Relaxed structures: P-43n Ag3PO4(110) on F-43m InAs(110)

1 cell of Ag3PO4(110) on 2 of InAs(110), with [001] along [001]; the film is strained by +1.8% and +1.8% in the plane and −2.9% along its normal. The learned potential PET-MAD placed the film on the substrate, for up to three pairs of terminations. DFT then relaxed up to 6 Å on each side of the interface, with the rest of the substrate held and the rest of the film rigid, and the same atoms of each slab alone.

The strained slab of P-43n Ag3PO4(110) alone (36 Ag, 48 O and 12 P atoms), relaxed in r2SCAN+rVV10:
96
Lattice="0 6.0877 0 -8.6093 0 0 0 0 38.4" pbc="T T F"
Ag -2.938 2.996 7.368
O -4.849 4.057 7.579
O -0.093 0.753 7.753
Ag -5.462 2.013 8.213
Ag -7.957 4.897 8.242
O -7.634 2.832 8.741
O -3.196 5.631 8.736
P -4.589 4.981 8.814
O -5.703 6.054 8.807
P -0.159 1.776 8.872
O -1.496 2.576 8.89
Ag -3.245 1.689 10.022
Ag -1.521 4.988 10.03
O -4.69 4.125 10.116
O -0.074 1.077 10.266
Ag -6.753 3.873 10.92
Ag -6.627 0.811 10.981
O -4.542 1.074 11.768
O -0.244 4.138 11.752
Ag -3.534 4.997 12.024
Ag -1.269 2 12.07
P -4.548 1.984 13.034
O -3.283 2.879 13.011
P -0.243 5.028 13.035
O -1.504 5.931 13.013
O -5.811 2.885 13.056
O -7.587 5.923 13.058
Ag -7.742 2.014 14.04
Ag -5.637 5.058 14.022
O -4.537 1.082 14.293
O -0.252 4.126 14.294
Ag -2.396 0.47 15.09
Ag -2.397 3.521 15.089
O -0.252 1.083 15.884
O -4.538 4.127 15.885
Ag -7.75 5.059 16.147
Ag -5.63 2.016 16.161
P -0.243 1.984 17.143
O -7.588 2.879 17.12
P -4.548 5.028 17.144
O -5.809 5.931 17.122
O -1.506 2.885 17.165
O -3.283 5.923 17.166
Ag -3.437 2.014 18.149
Ag -1.332 5.058 18.131
O -0.232 1.082 18.401
O -4.557 4.126 18.403
Ag -6.7 0.47 19.199
Ag -6.701 3.521 19.198
O -4.557 1.083 19.993
O -0.234 4.127 19.994
Ag -1.325 2.016 20.27
Ag -3.445 5.059 20.255
O -3.283 2.879 21.229
O -1.504 5.931 21.23
P -4.548 1.984 21.252
O -5.811 2.885 21.273
P -0.243 5.028 21.253
O -7.587 5.923 21.275
Ag -5.637 5.058 22.24
Ag -7.742 2.014 22.258
O -4.537 1.082 22.51
O -0.252 4.126 22.512
Ag -2.396 0.47 23.308
Ag -2.397 3.521 23.307
O -0.252 1.083 24.102
O -4.538 4.127 24.103
Ag -5.63 2.016 24.379
Ag -7.75 5.059 24.364
O -7.588 2.879 25.338
O -5.809 5.931 25.339
P -0.243 1.984 25.361
O -1.506 2.885 25.382
P -4.548 5.028 25.362
O -3.283 5.923 25.384
Ag -1.269 5.046 26.336
Ag -3.538 1.954 26.379
O -0.239 1.093 26.642
O -4.545 4.119 26.626
Ag -6.628 3.922 27.413
Ag -6.747 0.904 27.467
O -0.078 4.099 28.138
O -4.681 1.06 28.289
Ag -1.524 1.919 28.373
Ag -3.246 4.722 28.385
P -0.152 4.802 29.532
O -1.491 5.601 29.518
P -4.598 1.924 29.591
O -5.714 2.989 29.586
O -7.633 5.868 29.646
O -3.208 2.584 29.671
Ag -7.974 1.835 30.166
Ag -5.467 5.039 30.197
O -0.08 3.778 30.649
O -4.847 0.992 30.827
Ag -2.926 6.072 31.016
